Relaxed surfaces of HfZr5C5 (C2/m)

Miller indices refer to the conventional cell with roughly a = 10.5 Å, b = 4.7 Å, c = 6.7 Å, beta = 108.5°. A slab's termination, or an adsorbate's site, needn't be the most stable one. Unless it was free, the lattice is the bulk crystal's, which may come from another functional.

A (010) slab (25 C, 5 Hf and 25 Zr atoms), relaxed in r2SCAN:
55
Lattice="6.6617 0 0 -3.3349 9.9525 0 0 0 24.394" pbc="T T F"
Zr 3.331 0 7.422
C 4.99 1.646 7.493
C 1.67 1.66 7.528
C 1.663 4.976 7.476
C -1.663 8.307 7.493
C 1.657 8.293 7.528
Zr 0.086 3.244 7.56
Zr 3.273 3.235 7.613
Zr 0.054 6.718 7.613
Zr 3.241 6.709 7.56
Hf 0 0 7.66
C 0 0 9.83
C 0.006 3.317 9.81
C 3.328 3.307 9.81
C -0.002 6.645 9.81
C 3.321 6.636 9.81
Zr 1.615 1.686 9.884
Zr 5.055 1.734 9.871
Zr -1.667 4.976 9.855
Hf 1.663 4.976 9.875
Zr -1.728 8.218 9.871
Zr 1.711 8.267 9.884
Hf 0 0 12.197
Zr 3.331 0 12.197
C 1.662 1.66 12.197
C 5.002 1.678 12.197
Zr 3.271 3.238 12.197
Zr 0.061 3.276 12.197
C 1.663 4.976 12.197
Zr 0.056 6.714 12.197
Zr 3.266 6.676 12.197
C -1.675 8.274 12.197
C 1.664 8.293 12.197
Zr 1.615 1.686 14.51
Zr 5.055 1.734 14.523
Zr -1.667 4.976 14.539
Hf 1.663 4.976 14.519
Zr -1.728 8.218 14.523
Zr 1.711 8.267 14.51
C 0 0 14.564
C 0.006 3.317 14.584
C 3.328 3.307 14.584
C -0.002 6.645 14.584
C 3.321 6.636 14.584
Hf 0 0 16.734
Zr 0.086 3.244 16.834
Zr 3.273 3.235 16.781
Zr 0.054 6.718 16.781
Zr 3.241 6.709 16.834
C 4.99 1.646 16.901
C 1.67 1.66 16.866
C 1.663 4.976 16.918
C -1.663 8.307 16.901
C 1.657 8.293 16.866
Zr 3.331 0 16.972

A (20-1) slab (15 C, 3 Hf and 15 Zr atoms), relaxed in r2SCAN with the first 11 atoms held:
33
Lattice="4.697 0 0 2.3485 7.0531 0 0 0 26.8758" pbc="T T F"
Zr 2.348 2.365 12.2
Hf 0 0 12.301
C 2.348 0 12.301
C 4.697 2.353 12.313
C 2.348 4.7 12.29
Zr 4.697 4.688 12.402
C 4.697 4.711 14.648
Zr 4.697 6.993 14.627
C 4.697 0.01 14.655
Zr 4.697 2.36 14.651
Zr 2.348 4.781 14.676
Zr 4.697 4.696 7.489
C 4.697 2.381 7.629
C 2.348 4.678 7.609
C 4.697 7.032 7.609
Hf 2.348 2.366 7.732
Zr 2.348 7.044 7.697
C 2.348 2.361 9.928
C 2.348 7.048 9.931
Zr 2.348 0.04 9.977
Zr 4.697 2.276 9.96
Zr 2.348 4.716 9.958
Zr 4.697 0.029 16.904
C 2.348 0.004 17.045
Zr 2.348 2.363 17.043
C 4.697 2.376 17.023
C 2.348 4.714 17.022
Hf 4.697 4.708 16.959
Zr 2.348 4.648 19.233
Zr 4.697 7.047 19.218
C 2.348 2.367 19.322
Zr 4.697 2.479 19.268
C 4.697 4.719 19.359

A (001) slab (10 C, 2 Hf and 10 Zr atoms), relaxed in r2SCAN with the first 7 atoms held:
22
Lattice="4.697 0 0 -2.3485 5.2469 0 0 0 26.5899" pbc="T T F"
Zr 0 3.137 11.639
C 2.348 3.143 11.714
Zr 2.348 1.142 12.732
C 0 1.035 12.772
Zr 2.348 4.191 13.818
Zr 0 1.993 14.904
C 2.348 2.1 14.864
Zr 0 0.914 7.687
C 2.348 4.282 8.54
Zr 0 4.229 8.712
C 0 2.106 9.525
Zr 2.348 2.133 9.651
Hf 0 0.008 10.741
C 0 5.228 10.657
C 2.348 5.238 15.905
Zr 2.348 0.001 15.954
Hf 2.348 3.114 17.039
C 0 3.144 17.081
C 2.348 0.93 17.941
Zr 0 0.97 17.949
Zr 0 4.303 18.957
C 2.348 4.309 18.972

A (40-1) slab (40 C, 8 Hf and 40 Zr atoms), relaxed in r2SCAN with the first 34 atoms held:
88
Lattice="9.394 0 0 2.3485 12.6775 0 0 0 25.4596" pbc="T T F"
Zr 4.697 8.709 10.898
Zr 9.394 8.709 10.898
C 2.348 8.74 11.007
C 7.045 8.74 11.007
Zr 4.697 1.23 11.435
Zr 9.394 1.23 11.435
C 2.348 1.305 11.436
C 7.045 1.305 11.436
Hf 2.348 6.55 11.868
C 4.697 6.55 11.868
Hf 7.045 6.55 11.868
C 9.394 6.55 11.868
C 2.348 11.796 12.301
C 7.045 11.796 12.301
Zr 4.697 11.871 12.301
Zr 9.394 11.871 12.301
C 2.348 4.361 12.73
C 7.045 4.361 12.73
Zr 4.697 4.392 12.839
Zr 9.394 4.392 12.839
Zr 2.348 9.614 13.176
Zr 7.045 9.614 13.176
Zr 2.348 2.159 13.513
Zr 7.045 2.159 13.513
C 4.697 2.189 13.622
C 9.394 2.189 13.622
C 2.348 7.432 14.051
Zr 4.697 7.357 14.05
C 7.045 7.432 14.051
Zr 9.394 7.357 14.05
Hf 0 0 14.483
C 2.348 0 14.483
Hf 4.697 0 14.483
C 7.045 0 14.483
Zr 2.174 4.585 7.645
Zr 7.216 4.586 7.643
C 9.393 4.546 7.677
Zr 4.696 9.899 8.053
Zr 9.396 9.923 8.051
Zr 4.696 2.419 8.351
Zr 9.391 2.443 8.394
C 2.36 2.587 8.366
C 7.033 2.589 8.362
C 4.699 7.912 8.769
C 9.394 7.956 8.758
Zr 7.048 7.868 8.949
Zr 2.347 7.866 8.951
C 4.698 0.488 9.204
C 9.393 0.427 9.263
Hf 2.336 0.5 9.386
Hf 7.055 0.501 9.386
C 2.358 5.665 9.564
C 7.034 5.671 9.564
Zr 9.394 5.787 9.625
Zr 4.695 5.796 9.695
C 4.702 10.933 9.936
C 9.387 10.942 9.944
Zr 2.349 10.964 10.166
Zr 7.045 10.968 10.163
Zr 2.36 3.509 10.593
Zr 7.021 3.51 10.594
Zr 2.35 5.271 14.821
Zr 7.035 5.256 14.922
C 9.345 5.26 14.938
C 4.683 5.218 15.006
C 2.345 10.476 15.572
Zr 4.685 10.503 15.6
C 7.045 10.521 15.552
Zr 9.403 10.507 15.598
Zr 4.687 2.967 15.659
Zr 9.615 3.101 15.82
Zr 2.323 8.197 16.124
Zr 7.029 8.263 16.1
C 4.683 8.175 16.235
C 9.382 8.199 16.222
Zr 7.067 0.891 16.543
Zr 2.357 0.852 16.571
C 4.707 0.942 16.658
C 9.412 0.942 16.666
Hf 4.776 6.202 16.945
Hf 9.225 6.2 16.941
C 6.999 6.204 17.007
C 1.679 4.709 17.087
C 2.266 5.906 17.168
Zr 2.343 11.622 17.495
C 4.708 11.627 17.466
Zr 7.063 11.61 17.488
C 9.407 11.658 17.461

A (201) slab (15 C, 3 Hf and 15 Zr atoms), relaxed in r2SCAN with the first 14 atoms held:
33
Lattice="4.697 0 0 -2.3485 9.699 0 0 0 24.6853" pbc="T T F"
Zr 0 4.465 10.31
C 2.348 4.572 10.349
Zr 2.348 6.84 10.918
C 2.348 9.108 11.486
Zr 0 9.215 11.526
Zr 0 1.742 11.996
C 2.348 1.698 12.057
C 0 3.981 12.627
Hf 2.348 3.981 12.627
C 2.348 6.264 13.197
Zr 0 6.22 13.257
Zr 2.348 8.446 13.728
C 0 8.553 13.767
Zr 2.348 1.122 14.336
Zr -0.001 3.008 7.6
C 0.002 5.058 7.988
Zr 2.348 5.226 8.221
C 2.347 7.396 8.641
Zr 0 7.476 8.583
C 0 9.616 9.188
Hf 2.349 9.592 9.333
C 0 2.252 9.66
Zr 2.348 2.183 9.774
C 2.349 3.383 15.048
Zr 0 3.554 15.049
C 0 5.758 15.426
Zr 2.348 5.785 15.426
Hf 0 8.003 15.891
C 2.349 7.938 16.037
C 2.349 0.491 16.577
Zr 0 0.41 16.692
C 0 2.547 17.083
Zr 2.349 2.587 17.09

A (40-1) slab (20 C, 4 Hf and 20 Zr atoms), relaxed in r2SCAN with the first 18 atoms held:
44
Lattice="4.697 0 0 2.3485 12.6775 0 0 0 25.0311" pbc="T T F"
Hf 0 0 10.548
C 2.348 0 10.548
C 4.697 5.245 10.98
Zr 2.348 5.32 10.981
C 2.348 10.488 11.409
Zr 4.697 10.519 11.518
Zr 4.697 3.064 11.855
Zr 2.348 8.286 12.192
C 4.697 8.316 12.301
Zr 2.348 0.807 12.73
C 4.697 0.882 12.73
C 2.348 6.127 13.163
Hf 4.697 6.127 13.163
Zr 2.348 11.447 13.596
C 4.697 11.373 13.595
C 4.697 3.938 14.024
Zr 2.348 3.968 14.133
Zr 4.697 9.191 14.47
Zr 4.697 1.07 7.538
C 2.348 1.035 7.562
C 4.697 6.479 8.025
Hf 2.348 6.435 8.076
C 2.348 11.735 8.375
Zr 4.697 11.813 8.476
C 2.348 4.464 8.835
Zr 4.697 4.433 8.91
Zr 2.348 2.17 9.435
Zr 2.348 9.694 9.363
C 4.697 2.152 9.474
C 2.348 7.456 10.026
Zr 4.697 7.397 10.068
Zr 4.697 1.695 14.872
C 2.348 1.739 15.073
Zr 2.348 6.9 15.488
C 4.697 7.005 15.455
Hf 4.697 12.169 15.653
C 2.348 12.243 15.788
Zr 4.697 4.797 16.083
C 2.348 4.701 16.28
C 4.697 10.106 16.624
Zr 2.348 10.195 16.706
Zr 2.348 2.732 16.972
C 2.348 8.11 17.39
Zr 4.697 8.094 17.388
